Relaxed surfaces of NbS2 (P63/mmc)

Miller indices refer to the conventional cell with roughly a = 3.3 Å, c = 11.9 Å. A slab's termination, or an adsorbate's site, needn't be the most stable one. Unless it was free, the lattice is the bulk crystal's, which may come from another functional.

A (0001) slab (2 Nb and 4 S atoms), relaxed in RPBE:
6
Lattice="3.3256 0 0 -1.6628 2.8801 0 0 0 23.846" pbc="T T F"
S 1.663 0.96 6.251
Nb 0 0 7.831
S 1.663 0.96 9.411
S 0 1.92 14.435
Nb 0 0 16.015
S 0 1.92 17.595

A (0001) slab with H added as an adsorbate (1 H, 6 Nb and 12 S atoms), relaxed in RPBE with the first 9 atoms held:
19
Lattice="0 5.7601 0 -4.9884 2.8801 0 0 0 23.846" pbc="T T F"
S -1.663 0.96 5.001
S -3.326 3.84 5.001
S 0 3.84 5.001
Nb 0 0 6.581
Nb -1.663 2.88 6.581
Nb -3.326 5.76 6.581
S -1.663 0.96 8.161
S -3.326 3.84 8.161
S 0 3.84 8.161
S -3.234 1.868 13.075
S -4.897 4.747 13.075
S -1.571 4.747 13.196
Nb -1.571 2.757 14.665
Nb -4.836 2.862 14.665
Nb -3.296 5.743 14.665
S -1.572 4.748 16.167
S -3.234 1.867 16.273
S -4.897 4.747 16.273
H -1.569 4.746 17.526

A (0001) slab with H added as an adsorbate (1 H, 6 Nb and 12 S atoms), relaxed in RPBE with the first 9 atoms held:
19
Lattice="0 5.7601 0 -4.9884 2.8801 0 0 0 23.846" pbc="T T F"
S -1.663 0.96 5.001
S -3.326 3.84 5.001
S 0 3.84 5.001
Nb 0 0 6.581
Nb -1.663 2.88 6.581
Nb -3.326 5.76 6.581
S -1.663 0.96 8.161
S -3.326 3.84 8.161
S 0 3.84 8.161
S -1.651 4.773 13.113
S -3.337 7.654 13.113
S 0 1.887 13.154
Nb -1.685 2.85 14.689
Nb -3.303 5.73 14.689
Nb 0 5.724 14.694
S -1.677 4.767 16.279
S -3.311 7.647 16.279
S 0 2.053 16.411
H 0 0.648 16.671

A (0001) slab with H added as an adsorbate (1 H, 6 Nb and 12 S atoms), relaxed in RPBE with the first 9 atoms held:
19
Lattice="0 5.7601 0 -4.9884 2.8801 0 0 0 23.846" pbc="T T F"
S -1.663 0.96 5.001
S -3.326 3.84 5.001
S 0 3.84 5.001
Nb 0 0 6.581
Nb -1.663 2.88 6.581
Nb -3.326 5.76 6.581
S -1.663 0.96 8.161
S -3.326 3.84 8.161
S 0 3.84 8.161
S -3.366 1.943 13.14
S -4.948 4.823 13.14
S -1.663 4.754 13.14
Nb -0.034 0.019 14.735
H -1.663 0.96 14.734
Nb -1.663 2.841 14.735
Nb -3.292 5.78 14.735
S -3.366 1.943 16.331
S -4.948 4.823 16.331
S -1.663 4.754 16.331

A (0001) slab with O added as an adsorbate (6 Nb, 1 O and 12 S atoms), relaxed in RPBE with the first 9 atoms held:
19
Lattice="0 5.7601 0 -4.9884 2.8801 0 0 0 23.846" pbc="T T F"
S -1.663 0.96 5.001
S -3.326 3.84 5.001
S 0 3.84 5.001
Nb 0 0 6.581
Nb -1.663 2.88 6.581
Nb -3.326 5.76 6.581
S -1.663 0.96 8.161
S -3.326 3.84 8.161
S 0 3.84 8.161
S -3.259 1.882 13.225
S -4.922 4.761 13.225
S -1.596 4.762 13.371
Nb -1.596 2.767 14.835
Nb -4.857 2.879 14.835
Nb -3.324 5.759 14.835
S -1.597 4.762 16.336
S -3.259 1.882 16.439
S -4.922 4.762 16.439
O -1.595 4.761 17.834

A (0001) slab with O added as an adsorbate (6 Nb, 1 O and 12 S atoms), relaxed in RPBE with the first 9 atoms held:
19
Lattice="0 5.7601 0 -4.9884 2.8801 0 0 0 23.846" pbc="T T F"
S -1.663 0.96 5.001
S -3.326 3.84 5.001
S 0 3.84 5.001
Nb 0 0 6.581
Nb -1.663 2.88 6.581
Nb -3.326 5.76 6.581
S -1.663 0.96 8.161
S -3.326 3.84 8.161
S 0 3.84 8.161
S -3.538 2.043 13.1
S -1.663 4.555 13.1
S -4.776 4.923 13.1
O -1.663 0.96 14.551
Nb -4.951 2.859 14.78
Nb -1.663 2.923 14.78
Nb -3.363 5.739 14.78
S -3.436 1.984 16.446
S -1.663 4.672 16.446
S -4.878 4.864 16.446
